Relaxed structures: Im-3m Ta(110) on I4/mcm Ta2Ni(110)

11 cells of Ta(110) on 4 of Ta2Ni(110), with [1-15] along [1-13]; the film is strained by +1.7% and −1.8% in the plane and +0.4% along its normal. The learned potential PET-MAD placed the film on the substrate, for up to three pairs of terminations. DFT then relaxed up to 6 Å on each side of the interface, with the rest of the substrate held and the rest of the film rigid, and the same atoms of each slab alone.

The interface (Ni24Ta103), relaxed in r2SCAN+rVV10:
127
Lattice="7.247 4.3605 0 -4.8313 8.721 0 0 0 35.84" pbc="T T F"
Ta 2.413 2.184 6.558
Ta -0.003 6.545 6.558
Ta 4.829 6.545 6.558
Ta 2.413 10.905 6.558
Ni -1.211 4.362 7.015
Ni 1.205 4.363 7.014
Ni 3.621 4.362 7.015
Ni 6.037 4.363 7.014
Ni -3.626 8.723 7.015
Ni -1.211 8.724 7.014
Ni 1.205 8.723 7.015
Ni 3.621 8.724 7.014
Ta -0.002 2.182 7.892
Ta -2.418 6.543 7.892
Ta 2.414 6.543 7.892
Ta -0.002 10.903 7.892
Ta 2.411 3.568 9.225
Ta -0.002 5.156 9.223
Ta 4.829 5.156 9.223
Ta -0.005 7.928 9.225
Ta 4.827 7.928 9.225
Ta -2.418 9.516 9.223
Ta 2.414 9.516 9.223
Ta 2.411 12.289 9.225
Ta 0 2.181 10.601
Ta -2.415 6.542 10.601
Ta 2.416 6.542 10.601
Ta 0 10.902 10.601
Ni -1.208 4.361 11.372
Ni 1.208 4.361 11.372
Ni 3.624 4.361 11.372
Ni 6.039 4.361 11.372
Ni -3.624 8.721 11.372
Ni -1.208 8.721 11.372
Ni 1.208 8.721 11.372
Ni 3.624 8.721 11.372
Ta 2.416 2.18 12.166
Ta 0 6.541 12.166
Ta 4.831 6.541 12.166
Ta 2.416 10.901 12.166
Ta 0.003 0.793 13.525
Ta -0.009 3.568 13.547
Ta 4.815 3.565 13.53
Ta -2.399 5.157 13.53
Ta 2.425 5.153 13.547
Ta -2.413 7.925 13.519
Ta 2.412 7.928 13.526
Ta -0.002 9.518 13.519
Ta 2.421 2.169 14.973
Ta 4.831 6.541 14.951
Ta -0.005 6.554 14.974
Ta 2.416 10.902 14.966
Ni 3.61 4.32 15.729
Ni 6 4.347 15.689
Ni -1.194 4.402 15.729
Ni 1.208 4.361 15.715
Ni -3.631 8.676 15.671
Ni -1.208 8.722 15.706
Ni 3.663 8.735 15.689
Ni 1.216 8.767 15.67
Ta -0.016 2.166 16.599
Ta 2.431 6.556 16.6
Ta -2.382 6.543 16.88
Ta -0.033 10.9 16.881
Ta 2.545 9.493 17.739
Ta 2.286 12.312 17.739
Ta 2.306 3.422 17.813
Ta 4.733 5.181 17.815
Ta 0.109 5.301 17.814
Ta 4.93 7.904 17.815
Ta 0.116 8.077 17.767
Ta -2.531 9.367 17.767
Ta 0.393 1.707 19.764
Ta 2.02 7.023 19.767
Ta 5.479 3.724 20.08
Ta -0.915 7.246 20.089
Ta -3.688 7.723 20.091
Ta 4.183 9.367 20.079
Ta 1.271 9.728 20.089
Ta -1.503 10.205 20.088
Ta 2.64 4.311 20.275
Ta -0.226 4.419 20.278
Ta 4.83 6.545 20.273
Ta 6.619 4.962 22.417
Ta 3.042 8.129 22.417
Ta 0.202 8.52 22.434
Ta -2.62 8.931 22.434
Ta 2.414 10.906 22.42
Ta 1.528 2.956 22.455
Ta -1.336 3.392 22.497
Ta 3.749 5.338 22.496
Ta 0.886 5.775 22.456
Ta -1.985 6.179 22.459
Ta -0.433 11.272 22.459
Ta 0.438 1.788 24.779
Ta 5.489 3.77 24.779
Ta 2.634 4.167 24.779
Ta -0.221 4.563 24.779
Ta 4.83 6.545 24.779
Ta 1.975 6.942 24.779
Ta -0.88 7.338 24.779
Ta -3.735 7.734 24.779
Ta 4.171 9.32 24.779
Ta 1.316 9.716 24.779
Ta -1.538 10.113 24.779
Ta 1.536 2.976 27.148
Ta -1.319 3.373 27.148
Ta 6.587 4.958 27.148
Ta 3.732 5.355 27.148
Ta 0.877 5.751 27.148
Ta -1.978 6.147 27.148
Ta 3.073 8.129 27.148
Ta 0.219 8.526 27.148
Ta -2.636 8.922 27.148
Ta 2.415 10.904 27.148
Ta -0.44 11.301 27.148
Ta 0.438 1.785 29.364
Ta 5.489 3.767 29.364
Ta 2.634 4.163 29.364
Ta -0.221 4.559 29.364
Ta 4.83 6.541 29.364
Ta 1.975 6.938 29.364
Ta -0.88 7.334 29.364
Ta -3.735 7.731 29.364
Ta 4.171 9.316 29.364
Ta 1.316 9.713 29.364
Ta -1.539 10.109 29.364

The strained slab of Im-3m Ta(110) alone (Ta55), relaxed in r2SCAN+rVV10:
55
Lattice="7.247 4.3605 0 -4.8313 8.721 0 0 0 22.4" pbc="T T F"
Ta 0.438 1.792 6.604
Ta 5.49 3.774 6.603
Ta 2.634 4.169 6.603
Ta -0.22 4.568 6.604
Ta 4.831 6.548 6.603
Ta 1.977 6.943 6.604
Ta -0.88 7.343 6.604
Ta -3.735 7.737 6.604
Ta 4.172 9.322 6.603
Ta 1.316 9.72 6.604
Ta -1.538 10.116 6.603
Ta 1.537 2.98 8.869
Ta -1.318 3.376 8.868
Ta 6.588 4.962 8.869
Ta 3.733 5.358 8.868
Ta 0.878 5.755 8.869
Ta -1.977 6.151 8.868
Ta 3.074 8.133 8.869
Ta 0.219 8.53 8.869
Ta -2.635 8.926 8.868
Ta 2.415 10.908 8.869
Ta -0.439 11.304 8.869
Ta 0.439 1.79 11.202
Ta 5.49 3.772 11.202
Ta 2.635 4.169 11.202
Ta -0.22 4.565 11.202
Ta 4.831 6.547 11.202
Ta 1.976 6.944 11.202
Ta -0.879 7.34 11.202
Ta -3.733 7.737 11.202
Ta 4.173 9.322 11.202
Ta 1.318 9.719 11.202
Ta -1.537 10.115 11.202
Ta 1.537 2.978 13.57
Ta -1.318 3.375 13.57
Ta 6.588 4.96 13.57
Ta 3.734 5.357 13.57
Ta 0.879 5.753 13.57
Ta -1.976 6.15 13.57
Ta 3.075 8.132 13.57
Ta 0.22 8.528 13.57
Ta -2.635 8.924 13.57
Ta 2.416 10.907 13.57
Ta -0.439 11.303 13.57
Ta 0.439 1.787 15.787
Ta 5.49 3.769 15.787
Ta 2.635 4.165 15.787
Ta -0.22 4.562 15.787
Ta 4.831 6.544 15.787
Ta 1.976 6.94 15.787
Ta -0.878 7.336 15.787
Ta -3.733 7.733 15.787
Ta 4.173 9.319 15.787
Ta 1.318 9.715 15.787
Ta -1.537 10.111 15.787

The interface (Ni24Ta103), relaxed in r2SCAN+rVV10:
127
Lattice="7.247 4.3605 0 -4.8313 8.721 0 0 0 38.4" pbc="T T F"
Ta 0.003 2.179 7.631
Ta -2.413 6.54 7.631
Ta 2.419 6.54 7.631
Ta 0.003 10.9 7.631
Ta 2.418 3.587 8.764
Ta 0.004 5.129 8.762
Ta 4.835 5.128 8.762
Ta 0.002 7.947 8.764
Ta 4.834 7.947 8.764
Ta -2.412 9.489 8.762
Ta 2.42 9.489 8.762
Ta 2.418 12.307 8.764
Ta -0.001 2.18 10.177
Ta -2.417 6.54 10.177
Ta 2.414 6.54 10.177
Ta -0.001 10.901 10.177
Ni -1.205 4.361 10.923
Ni 1.21 4.358 10.922
Ni 3.627 4.361 10.923
Ni 6.041 4.358 10.922
Ni -3.621 8.721 10.923
Ni -1.206 8.719 10.922
Ni 1.211 8.721 10.923
Ni 3.626 8.719 10.922
Ta 2.416 2.181 11.757
Ta 0.001 6.541 11.757
Ta 4.832 6.541 11.757
Ta 2.416 10.902 11.757
Ta 0 0.794 13.107
Ta 0 3.567 13.107
Ta 4.831 3.567 13.107
Ta -2.416 5.154 13.107
Ta 2.416 5.154 13.107
Ta -2.416 7.927 13.107
Ta 2.416 7.927 13.107
Ta 0 9.515 13.107
Ta 2.416 2.18 14.494
Ta 0 6.541 14.494
Ta 4.831 6.541 14.494
Ta 2.416 10.901 14.494
Ni 1.212 4.349 15.289
Ni 3.625 4.348 15.258
Ni 6.054 4.341 15.267
Ni -1.206 4.358 15.295
Ni -3.621 8.72 15.304
Ni -1.223 8.73 15.287
Ni 1.193 8.736 15.291
Ni 3.629 8.736 15.3
Ta 2.41 6.565 16.01
Ta 0.007 2.189 16.116
Ta -2.408 6.525 16.133
Ta -0.008 10.89 16.159
Ta 4.859 5.114 17.325
Ta 0.003 5.17 17.435
Ta -0.072 7.943 17.435
Ta 2.415 12.221 17.419
Ta 2.467 3.629 17.465
Ta 4.86 7.902 17.453
Ta -2.419 9.549 17.467
Ta 2.394 9.463 17.488
Ta 2.291 6.623 18.687
Ta 0.262 2.364 18.897
Ta -2.536 6.361 18.947
Ta -0.053 10.964 18.974
Ni 6.137 4.714 19.451
Ni -3.695 8.606 19.525
Ni -1.107 4.354 19.621
Ni 1.397 4.585 19.647
Ni 3.838 4.913 19.609
Ni -1.364 8.585 19.616
Ni 1.073 8.606 19.636
Ni 3.634 8.437 19.658
Ta -0.153 6.829 21.27
Ta 5.365 6.302 21.406
Ta 1.067 1.406 21.532
Ta 2.571 6.613 21.536
Ta 1.285 12.183 21.529
Ta 3.219 3.719 21.578
Ta 2.093 9.497 21.626
Ta -0.699 9.781 21.609
Ta 0.337 4.051 21.723
Ta -2.412 4.728 21.721
Ta -2.941 7.434 21.653
Ta -0.002 0.248 23.882
Ta 2.186 2.626 23.915
Ta -0.72 2.997 23.946
Ta 4.382 5.011 23.858
Ta 1.56 5.386 23.907
Ta -1.26 5.831 23.92
Ta 3.697 7.779 23.935
Ta 0.898 8.158 23.854
Ta -1.936 8.606 23.921
Ta 0.252 10.97 23.898
Ta 3.105 10.573 23.962
Ta 1.109 1.439 26.233
Ta 3.305 3.817 26.233
Ta 0.45 4.214 26.233
Ta -2.404 4.61 26.233
Ta 5.502 6.196 26.233
Ta 2.647 6.592 26.233
Ta -0.208 6.989 26.233
Ta -3.063 7.385 26.233
Ta 1.988 9.367 26.233
Ta -0.867 9.764 26.233
Ta 1.329 12.142 26.233
Ta 0.011 0.248 28.601
Ta 2.208 2.627 28.601
Ta -0.647 3.023 28.601
Ta 4.404 5.005 28.601
Ta 1.549 5.402 28.601
Ta -1.306 5.798 28.601
Ta 3.745 7.78 28.601
Ta 0.89 8.177 28.601
Ta -1.965 8.573 28.601
Ta 3.086 10.555 28.601
Ta 0.231 10.951 28.601
Ta 1.109 1.435 30.817
Ta 3.305 3.814 30.817
Ta 0.451 4.21 30.817
Ta -2.404 4.607 30.817
Ta 5.502 6.192 30.817
Ta 2.647 6.589 30.817
Ta -0.208 6.985 30.817
Ta -3.063 7.381 30.817
Ta 1.988 9.363 30.817
Ta -0.867 9.76 30.817
Ta 1.329 12.138 30.817

The interface (Ni24Ta103), relaxed in r2SCAN+rVV10:
127
Lattice="7.247 4.3605 0 -4.8313 8.721 0 0 0 35.84" pbc="T T F"
Ta 2.416 3.518 6.683
Ta 0.002 5.21 6.683
Ta 4.833 5.21 6.683
Ta 0 7.878 6.683
Ta 4.832 7.878 6.683
Ta -2.414 9.57 6.683
Ta 2.418 9.57 6.683
Ta 2.416 12.239 6.683
Ta 0.001 2.183 7.698
Ta -2.415 6.543 7.698
Ta 2.416 6.543 7.698
Ta 0 10.904 7.698
Ni -1.207 4.361 8.726
Ni 1.208 4.36 8.726
Ni 3.625 4.361 8.726
Ni 6.04 4.36 8.726
Ni -3.622 8.722 8.726
Ni -1.207 8.72 8.726
Ni 1.209 8.722 8.726
Ni 3.624 8.72 8.726
Ta 2.414 2.181 9.444
Ta -0.002 6.541 9.444
Ta 4.829 6.541 9.444
Ta 2.414 10.902 9.444
Ta 0.001 0.805 10.877
Ta -0.001 3.561 10.879
Ta 4.831 3.561 10.879
Ta -2.415 5.166 10.877
Ta 2.416 5.166 10.877
Ta -2.417 7.921 10.879
Ta 2.415 7.921 10.879
Ta 0.001 9.526 10.877
Ta 2.416 2.18 12.226
Ta 0 6.541 12.226
Ta 4.831 6.541 12.226
Ta 2.416 10.901 12.226
Ni -1.208 4.361 13.02
Ni 1.208 4.361 13.02
Ni 3.624 4.361 13.02
Ni 6.039 4.361 13.02
Ni -3.624 8.721 13.02
Ni -1.208 8.721 13.02
Ni 1.208 8.721 13.02
Ni 3.624 8.721 13.02
Ta -0.007 2.197 13.801
Ta -2.408 6.534 13.825
Ta 2.408 6.547 13.825
Ta 0.007 10.884 13.803
Ta 4.834 5.166 15.149
Ta 2.412 12.275 15.148
Ta 2.418 3.585 15.184
Ta -2.417 9.497 15.181
Ta 0.01 5.134 15.255
Ta -0.011 7.947 15.255
Ta 4.832 7.969 15.278
Ta 2.412 9.472 15.278
Ta -0.036 2.254 16.529
Ta 0.035 10.83 16.535
Ta -2.437 6.523 16.559
Ta 2.431 6.555 16.559
Ni 6.041 4.363 17.266
Ni 3.711 4.244 17.418
Ni -3.712 8.835 17.408
Ni 3.622 8.718 17.64
Ni -1.18 4.287 17.744
Ni 1.272 4.371 17.651
Ni -1.277 8.712 17.65
Ni 1.176 8.792 17.74
Ta 2.411 2.18 17.771
Ta -0.002 6.542 17.799
Ta 4.756 6.417 17.911
Ta 2.489 11.025 17.916
Ta 0.737 2.28 19.808
Ta 6.024 4.356 19.784
Ta -2.503 5.676 19.762
Ta 2.483 7.408 19.764
Ta -0.768 10.803 19.818
Ta 3.069 4.705 19.876
Ta -3.094 8.379 19.875
Ta 0.24 5.094 20.065
Ta -0.262 7.988 20.063
Ta 5.306 7.282 20.235
Ta 1.914 10.161 20.234
Ta 2.041 3.545 22.248
Ta -2.069 9.536 22.249
Ta -0.147 1.171 22.25
Ta 4.952 3.192 22.252
Ta 4.219 5.905 22.336
Ta 1.43 6.32 22.3
Ta -1.456 6.762 22.3
Ta 3.611 8.722 22.272
Ta 3.001 11.539 22.335
Ta -0.789 3.977 22.376
Ta 0.763 9.106 22.376
Ta 0.975 2.379 24.628
Ta 6.026 4.361 24.628
Ta 3.171 4.757 24.628
Ta 0.316 5.154 24.628
Ta -2.539 5.55 24.628
Ta 5.367 7.136 24.628
Ta 2.512 7.532 24.628
Ta -0.343 7.928 24.628
Ta -3.198 8.325 24.628
Ta 1.853 10.307 24.628
Ta -1.002 10.703 24.628
Ta -0.123 1.188 26.996
Ta 4.928 3.17 26.996
Ta 2.073 3.567 26.996
Ta -0.782 3.963 26.996
Ta 4.269 5.945 26.996
Ta 1.414 6.342 26.996
Ta -1.441 6.738 26.996
Ta 3.61 8.72 26.996
Ta 0.755 9.116 26.996
Ta -2.099 9.513 26.996
Ta 2.951 11.495 26.996
Ta 0.975 2.375 29.213
Ta 6.026 4.357 29.213
Ta 3.171 4.754 29.213
Ta 0.316 5.15 29.213
Ta -2.539 5.546 29.213
Ta 5.367 7.132 29.213
Ta 2.512 7.528 29.213
Ta -0.343 7.925 29.213
Ta -3.198 8.321 29.213
Ta 1.853 10.303 29.213
Ta -1.002 10.7 29.213
